Relaxed structures: amorphous Si50B44Na6 oxide

A learned potential made each cell by melting and quenching, and DFT then relaxed it at 0 K.

A cell of the glass, with its volume free (B16Na2O61Si18), relaxed in r2SCAN+rVV10:
97
Lattice="10.8714 0 0 0 10.8714 0 0 0 10.8714" pbc="T T T"
O 1.657 9.041 0.13
B 6.145 10.629 0.191
O 6.247 4.901 0.386
O 5.681 2.563 0.52
O 10.099 4.637 0.623
O 1.188 2.81 0.656
B 5.129 3.904 0.71
O 7.005 0.638 0.798
B 6.36 6.283 0.831
O 5.731 9.493 0.823
B 6.826 2.002 0.951
O 5.186 6.94 1.149
Na 9.722 7.105 1.315
Na 2.735 1.081 1.452
B 1.977 8.856 1.526
O 7.842 2.693 1.613
Si 0.333 3.887 1.57
O 7.497 6.486 1.685
Si 4.906 8.406 1.734
O 3.371 8.701 1.74
O 1.166 7.66 2.031
O 4.684 4.068 2.083
O 10.101 9.914 2.163
O 1.241 4.995 2.274
O 1.594 10.067 2.309
O 10.378 2.908 2.552
B 8.917 10.415 2.649
O 7.858 9.576 2.74
Si 8.869 2.396 2.829
B 0.396 10.062 2.919
B 7.532 6.234 3.013
Si 1.427 6.439 3.042
O 8.846 0.812 3.149
O 5.676 0.26 3.269
O 3.926 1.808 3.338
O 5.542 8.55 3.261
Si 4.525 3.346 3.484
O 8.793 6.286 3.541
Si 6.517 9.781 3.64
O 6.393 5.944 3.719
O 2.846 6.535 3.79
B 4.7 0.867 4.006
O 8.453 3.193 4.161
O 5.878 3.073 4.347
O 0.349 6.412 4.258
O 0.301 10.193 4.275
O 3.514 4.123 4.472
Si 9.739 6.686 4.796
Si 3.39 5.631 5.019
B 6.068 6.339 4.995
O 9.532 8.265 5.053
Si 7.238 2.978 5.199
O 6.968 9.869 5.186
O 4.573 0.606 5.333
O 4.812 6.241 5.47
Si 10.391 9.549 5.528
O 7.38 1.539 5.901
O 7.05 6.746 5.856
O 9.422 5.83 6.139
O 2.794 10.177 6.119
O 9.356 10.642 6.107
Si 7.759 0.003 6.201
O 7.328 4.145 6.3
O 2.438 5.629 6.323
B 4.047 10.67 6.286
O 0.565 9.017 6.631
Si 7.891 5.617 6.677
Si 2.044 9.271 7.239
O 4.712 10.349 7.433
O 2.913 7.922 7.489
O 7.311 10.504 7.697
Si 2.427 6.388 7.755
O 7.742 5.854 8.237
O 0.912 6.673 8.266
Si 5.94 10.051 8.412
O 1.866 10.106 8.609
O 5.476 4.832 8.832
O 6.046 8.456 8.824
O 3.208 5.533 8.861
O 10.441 4.893 8.969
B 10.735 6.224 8.967
B 4.235 4.83 9.469
Si 6.909 5.151 9.544
B 7.063 7.951 9.561
B 9.552 8.445 9.635
O 10.359 9.523 9.601
O 9.956 7.117 9.707
O 8.205 8.685 9.725
O 5.733 0.002 9.779
O 8.064 3.987 9.816
O 10.245 2.454 10.005
Si 9.644 3.984 10.046
Si 0.992 10.033 9.962
O 6.915 6.739 10.259
O 0.955 0.704 10.531
B 0.489 1.975 10.644
O 4.041 4.199 10.648

A cell of the glass, with its volume free (B16Na2O63Si19), relaxed in r2SCAN+rVV10:
100
Lattice="11.0038 0 0 0 11.0038 0 0 0 11.0038" pbc="T T T"
O 5.88 0.651 0.427
O 0.441 3.118 0.446
O 0.97 0.592 0.549
B 10.516 4.119 0.531
O 4.714 6.718 0.524
O 4.975 9.296 0.754
Si 6.815 1.912 0.91
O 3.389 0.334 1.283
Si 4.881 10.786 1.362
O 8.432 6.651 1.483
O 5.968 3.07 1.578
Si 5.016 7.904 1.577
O 10.548 8.671 1.631
O 10.207 4.674 1.723
O 8.215 9.06 1.695
O 8.009 1.362 1.85
B 7.721 7.771 1.755
Si 1.888 0.314 1.876
B 9.485 9.469 1.974
O 6.449 7.702 2.272
Si 8.883 5.374 2.381
O 1.678 7.224 2.44
O 7.816 4.23 2.602
O 1.594 9.913 2.631
O 3.893 7.937 2.713
Si 0.753 8.533 2.702
O 9.682 10.63 2.687
B 6.437 3.803 2.76
O 1.688 1.512 2.942
O 5.548 4.944 2.919
O 5.38 10.83 2.88
B 2.921 7.001 2.965
Si 8.515 0.652 3.225
B 2.461 2.347 3.699
O 3.243 5.936 3.745
O 3.8 2.134 3.832
O 9.343 6.089 3.769
O 6.347 2.856 3.917
B 6.155 10.309 3.869
O 7.426 10.758 4.037
O 0.058 8.178 4.143
Si 4.764 5.49 4.173
O 9.117 1.666 4.333
O 1.898 3.431 4.288
Si 10.492 6.744 4.676
O 5.575 9.404 4.703
Si 4.998 2.744 4.752
O 0.683 5.681 4.827
O 5.514 6.699 4.932
Si 0.978 4.19 5.334
O 4.601 4.269 5.286
O 10.675 3.313 5.613
Si 5.869 8.119 5.628
Si 9.285 2.516 5.688
O 8.143 3.649 5.96
O 7.458 8.183 5.98
O 5.17 1.741 6.053
O 9.857 6.983 6.135
O 2.884 1.201 6.386
B 4.219 1.01 6.683
O 1.776 4.402 6.748
O 0.625 0.837 6.894
Si 8.487 7.339 6.883
O 4.887 8.136 6.89
B 1.919 0.536 7.109
O 9.249 1.589 7.064
Na 4.291 5.58 7.191
O 7.68 5.98 7.297
Si 8.006 4.396 7.386
O 4.552 0.085 7.66
Si 10.392 0.841 7.946
B 1.751 4.277 8.089
O 9.459 4.292 8.093
O 2.246 10.614 8.052
O 6.771 3.668 8.152
O 8.959 8.175 8.179
B 3.559 10.219 8.197
B 4.97 8.285 8.322
O 9.872 10.374 8.335
O 3.018 4.074 8.654
O 6.199 9.019 8.698
O 3.835 9.065 8.788
B 9.025 9.41 8.766
O 0.69 4.393 8.918
O 4.956 6.913 8.891
Na 6.405 0.339 9.101
B 10.327 4.407 9.117
O 10.905 1.593 9.305
B 3.387 3.036 9.486
O 4.737 2.843 9.674
Si 6.228 3.53 9.676
B 7.076 8.696 9.664
O 8.136 9.622 9.796
O 2.45 2.174 9.988
O 6.224 5.008 10.287
Si 5.695 6.52 10.26
O 7.244 2.48 10.412
O 9.868 4.544 10.39
O 6.959 7.575 10.436
Si 0.933 1.87 10.55

A cell of the glass, with its volume free (B16Na2O61Si18), relaxed in r2SCAN+rVV10:
97
Lattice="10.8909 0 0 0 10.8909 0 0 0 10.8909" pbc="T T T"
O 10.656 3.13 0.138
B 1.628 8.373 0.17
O 2.745 3.614 0.361
O 5.308 7.668 0.6
O 9.539 7.746 0.553
O 1.359 5.552 0.662
Si 5.574 6.067 0.658
Si 3.645 2.364 0.86
Si 8.171 4.615 0.954
B 1.842 4.358 1.059
O 1.042 9.184 1.086
O 7.083 5.769 1.165
O 8.463 9.702 1.448
O 7.589 3.172 1.47
B 8.822 8.359 1.519
O 2.763 1.236 1.616
O 4.582 5.33 1.697
Si 10.575 3.514 1.75
O 9.557 4.806 1.806
O 4.711 2.954 1.944
O 1.212 3.8 2.191
B 7.571 10.332 2.301
B 4.99 4.211 2.406
B 1.113 9.366 2.457
O 7.707 0.769 2.567
O 9.845 2.322 2.565
O 8.455 7.606 2.579
Si 8.213 2.273 2.695
O 6.51 9.686 2.851
O 2.182 10.009 3.01
Si 2.548 0.694 3.125
O 0.088 8.883 3.209
O 5.687 4.416 3.542
O 1.315 1.412 3.868
B 5.995 8.95 3.873
O 3.855 0.979 4.034
O 7.789 2.978 4.095
Si 8.128 7.234 4.09
O 4.694 9.168 4.244
O 7.931 5.641 4.257
Si 6.984 4.339 4.47
O 6.748 7.994 4.524
O 3.546 3.232 4.821
O 2.678 5.439 4.823
Si 10.752 8.593 4.81
B 4.047 1.953 4.99
B 2.488 4.087 4.973
O 9.398 7.678 5.005
O 1.076 7.599 5.239
O 1.22 3.628 5.277
Si 1.046 2.005 5.352
O 10.58 9.927 5.623
Si 4.042 9.126 5.733
Si 2.298 6.694 5.766
O 10.578 1.424 5.924
O 4.904 1.655 6.009
O 6.517 4.403 6.015
O 3.633 7.584 5.996
O 2.69 9.955 6.091
O 7.207 0.404 6.217
O 2.228 1.552 6.404
B 10.494 0.108 6.606
O 5.141 9.845 6.682
Si 5.707 0.479 6.775
B 8.263 0.977 6.868
O 8.161 2.335 7.073
B 7.159 4.996 7.053
Si 2.193 0.141 7.215
O 1.756 6.136 7.216
O 9.237 0.161 7.329
O 8.474 4.655 7.384
Na 10.157 6.627 7.537
B 8.876 3.336 7.615
O 0.665 10.774 7.637
O 3.961 5.469 7.803
O 6.562 5.974 7.788
B 2.676 5.804 8.189
O 5.676 0.856 8.364
O 3.126 0.196 8.544
O 9.912 3.142 8.49
Si 5.189 6.141 8.621
O 4.813 7.703 8.926
O 9.755 8.228 9.082
Na 9.964 10.45 9.292
Si 4.489 0.475 9.4
O 0.068 5.368 9.514
O 2.411 5.892 9.493
Si 10.067 4.06 9.822
O 5.409 5.435 10.068
B 1.194 5.977 10.202
B 10.171 7.857 10.24
O 4.888 10.016 10.215
O 8.565 4.522 10.275
Si 4.484 8.464 10.33
O 0.77 7.511 10.353
O 4.326 1.681 10.459
O 2.926 8.394 10.74

A cell of the glass, with its volume free (B17Na3O65Si19), relaxed in r2SCAN+rVV10:
104
Lattice="11.3811 0 0 0 11.3811 0 0 0 11.3811" pbc="T T T"
Na 6.987 3.294 0.039
O 1.516 0.282 0.057
O 2.483 2.715 0.101
Si 2.913 10.796 0.101
O 4.233 0.332 0.178
Si 1.148 1.853 0.163
O 10.282 4.411 0.314
O 4.686 3.921 0.392
O 4.454 7.483 1.249
O 2.89 9.701 1.309
B 4.176 4.664 1.439
O 2.856 5.062 1.354
O 6.614 9.234 1.498
O 0.486 2.06 1.635
B 10.704 4.751 1.568
O 0.317 5.669 1.703
Si 3.397 8.381 2.098
O 10.123 0.564 2.187
O 6.966 3.233 2.198
O 8.019 11.026 2.246
Si 1.808 5.842 2.296
O 2.122 7.426 2.404
O 4.944 5.048 2.455
B 7.023 10.094 2.468
B 11.178 1.343 2.551
O 10.075 4.142 2.634
B 9.342 10.877 2.566
Si 6.377 4.441 3.01
O 7.414 5.685 3.113
O 9.819 9.784 3.211
Na 8.28 2.031 3.434
O 8.642 7.712 3.518
O 4.149 8.773 3.478
O 6.473 10.027 3.71
O 2.399 0.74 3.826
O 1.837 5.172 3.774
O 0.067 1.511 3.9
B 10.043 4.529 3.943
B 7.638 6.731 4.032
B 9.137 8.843 4.003
Si 5.564 8.781 4.264
O 6.395 7.442 4.371
B 1.285 1.32 4.457
O 5.822 3.96 4.5
O 10.952 5.331 4.559
O 9.027 4.06 4.745
B 0.915 5.46 4.743
O 8.467 0.15 5.336
Si 3.084 0.805 5.351
O 8.113 6.194 5.369
O 9.047 9.206 5.358
O 4.381 1.742 5.453
O 6.956 1.923 5.474
Si 5.592 2.829 5.588
B 8.564 4.976 5.702
O 1.649 1.553 5.785
O 5.263 9.154 5.835
O 1.312 5.91 5.944
B 9.132 10.453 5.915
O 3.207 10.719 6.002
B 7.555 0.874 6.086
O 2.93 7.946 6.08
O 3.894 5.429 6.462
Si 3.778 9.274 6.491
Na 7.321 7.847 6.636
Si 2.64 6.455 6.665
O 5.426 3.657 6.986
O 8.554 4.616 7.022
O 9.747 10.661 7.117
B 4.96 4.937 7.159
O 7.264 0.538 7.373
O 5.613 5.79 8.03
O 3.835 9.187 8.081
O 2.219 6.429 8.215
B 9.21 10.29 8.326
O 8.793 2.393 8.447
Si 8.79 3.997 8.466
O 8.896 8.955 8.461
Si 7.903 1.087 8.782
O 7.597 7.132 8.909
O 4.822 11.096 9.013
O 10.204 4.458 9.078
B 3.887 10.114 9.087
Si 6.631 5.874 9.283
O 8.87 11.229 9.254
O 7.572 4.555 9.446
B 8.156 8.286 9.405
O 3.328 4.368 9.523
Si 2.424 5.714 9.631
O 6.776 1.548 9.806
O 4.519 2.097 9.877
O 2.935 9.997 10.063
Si 5.338 0.664 10.276
Si 11.163 4.17 10.342
O 1.004 5.234 10.251
O 0.204 2.582 10.415
O 3.241 6.834 10.476
Si 3.737 3.237 10.629
O 5.347 8.65 10.556
O 5.812 6.133 10.653
O 7.945 8.744 10.656
O 6.474 10.974 10.969
Si 4.68 7.254 11.058
Si 6.6 9.441 11.267

A cell of the glass, with its volume free (B16Na2O61Si18), relaxed in r2SCAN+rVV10:
97
Lattice="10.6682 0 0 0 10.6682 0 0 0 10.6682" pbc="T T T"
O 4.743 5.06 0.145
O 0.981 1.154 0.342
O 6.582 9.934 0.334
O 1.053 9.387 0.366
O 4.058 0.009 0.475
Na 2.978 6.238 0.51
O 8.178 4.596 0.635
O 4.712 8.067 0.696
Si 0.31 2.514 0.97
B 0.919 10.602 0.969
B 6.898 0.201 1.291
O 4.306 2.669 1.317
O 8.209 0.587 1.449
Si 4.409 1.116 1.634
O 6.694 6.539 1.747
O 1.32 3.536 1.754
O 9.809 2.229 2.027
Si 7.819 5.418 1.957
Si 5.371 7.386 2.028
O 5.93 0.756 2.088
B 8.622 1.628 2.251
O 0.661 10.621 2.298
O 9.187 6.204 2.357
O 4.197 6.537 2.761
O 3.361 0.924 2.853
O 0.233 8.088 3.024
O 5.775 8.663 2.955
B 1.463 3.916 3.075
O 7.381 4.414 3.142
O 7.901 2.067 3.311
O 2.236 5.003 3.365
Si 9.707 7.14 3.544
Si 0.751 9.535 3.476
B 7.221 3.174 3.698
O 2.311 9.392 3.9
Si 3.585 5.656 3.988
O 0.825 3.214 4.061
O 8.535 8.104 4.089
Si 3.201 0.05 4.178
O 4.582 4.49 4.448
Si 5.73 9.138 4.492
O 6.363 2.961 4.733
O 10.272 6.203 4.712
O 10.562 10.222 4.663
O 4.645 10.299 4.724
B 5.087 3.338 4.978
O 7.135 9.702 5.039
B 0.128 3.013 5.197
B 8.195 8.846 5.18
O 2.407 0.905 5.316
O 3.256 6.636 5.255
O 5.302 7.837 5.371
B 0.126 0.424 5.694
O 10.498 1.757 5.651
O 4.342 2.503 5.745
B 4.026 7.601 5.855
O 10.334 3.999 6.049
Si 9.934 5.582 6.142
O 8.744 8.654 6.415
Si 3.263 1.625 6.521
O 8.37 5.658 6.521
O 3.537 8.401 6.845
O 0.422 10.531 6.923
O 0.233 6.3 7.223
B 7.378 6.207 7.303
O 3.839 0.408 7.41
O 2.306 2.656 7.36
O 6.133 5.689 7.351
O 4.012 4.76 7.616
B 7.921 8.603 7.563
B 5.403 4.581 7.683
Na 10.29 2.561 7.941
B 10.182 10.343 7.921
O 5.918 3.38 7.95
O 7.557 7.376 8.012
Si 3.661 9.567 7.97
O 9.19 0.61 8.079
O 7.441 9.71 8.16
B 7.816 0.368 8.272
Si 2.922 3.825 8.372
O 6.949 1.324 8.521
O 1.649 4.748 8.829
Si 0.545 5.93 8.762
O 10.324 9.309 8.807
O 2.267 9.5 8.767
B 6.792 2.726 8.915
O 8.154 3.428 8.907
O 4.826 9.245 9.039
O 9.802 5.485 9.406
Si 1.035 8.843 9.516
O 3.545 3.032 9.604
O 1.147 7.213 9.576
Si 9.017 4.183 10.009
O 6.18 2.774 10.227
O 10.307 3.215 10.349
Si 4.776 3.506 10.639
Si 5.057 9.489 10.611

A cell of the glass, with its volume free (B16Na2O61Si18), relaxed in r2SCAN+rVV10:
97
Lattice="11.0755 0 0 0 11.0755 0 0 0 11.0755" pbc="T T T"
B 7.597 2.377 0.099
O 9.843 8.994 0.138
O 0.501 2.114 0.158
B 0.052 0.848 0.304
Si 8.916 10.333 0.302
O 5.637 4.237 0.376
O 3.197 3.241 0.582
O 6.81 1.508 0.756
O 8.557 3.116 0.776
O 10.933 4.573 0.841
O 0.942 10.992 0.785
O 9.427 6.651 1.295
O 2.177 9.091 1.318
Si 4.565 3.571 1.406
Na 4.27 0.01 1.584
B 1.143 9.936 1.627
O 8.511 10.43 1.85
Si 10.2 5.422 1.997
B 3.055 8.263 1.993
O 5.005 2.195 2.084
B 6.35 1.668 2.159
O 4.311 8.756 2.216
Si 8.632 3.071 2.399
O 2.675 7.036 2.472
O 4.219 4.616 2.575
O 6.216 0.329 2.739
O 0.344 9.83 2.742
O 9.879 2.087 2.789
O 5.649 6.536 2.794
O 9.137 4.549 2.853
O 7.24 2.541 2.959
O 0.259 5.98 2.989
Si 7.398 10.378 3.025
O 6.803 8.873 3.075
Si 5.426 8.074 3.228
O 2.878 0.301 3.319
B 4.91 5.507 3.314
B 2.026 1.173 3.433
O 1.054 2.033 3.475
Si 1.559 6.675 3.606
B 10.775 1.659 3.673
B 0.266 9.08 3.9
O 1.153 8.108 4.236
O 8.124 10.709 4.433
O 10.519 0.864 4.73
O 4.811 5.418 4.671
O 4.821 8.221 4.72
O 2.18 5.741 4.759
O 10.343 9.337 4.777
Si 9.547 10.691 5.154
Si 3.537 5.584 5.632
B 4.477 8.071 6.028
O 3.79 6.962 6.484
O 3.429 4.279 6.585
O 9.43 10.816 6.748
O 4.769 9.069 6.91
B 4.579 3.656 7.043
O 5.751 4.36 7.022
O 2.389 0.661 7.145
O 7.446 6.516 7.099
O 4.549 2.313 7.338
B 1.191 0.141 7.544
B 9.881 0.813 7.479
O 9.699 7.324 7.53
B 8.311 7.449 7.609
O 0.991 9.87 7.744
O 0.14 0.981 7.763
O 9.001 1.752 7.845
Si 6.9 5.151 7.823
O 8.207 4.219 7.911
Si 3.585 1.257 8.077
O 7.83 8.567 8.238
B 1.596 8.788 8.293
Si 4.383 9.425 8.443
O 0.836 7.648 8.509
B 10.557 7.309 8.582
O 4.389 11.034 8.614
Si 8.721 3.001 8.816
O 2.898 8.769 8.754
O 6.344 5.562 9.277
O 2.891 1.967 9.356
O 4.027 4.363 9.397
O 5.505 8.886 9.478
O 10.051 3.529 9.555
Si 7.104 8.823 9.667
O 7.559 2.5 9.816
O 10.127 6.845 9.813
O 1.461 4.153 9.937
Na 2.353 6.531 9.911
Si 2.909 3.412 10.076
Si 5.099 5.321 10.308
O 7.672 10.201 10.336
Si 0.109 3.585 10.674
O 7.666 7.644 10.662
O 4.31 6.548 10.852
O 9.854 0.522 10.984
Si 9.247 7.489 11.024
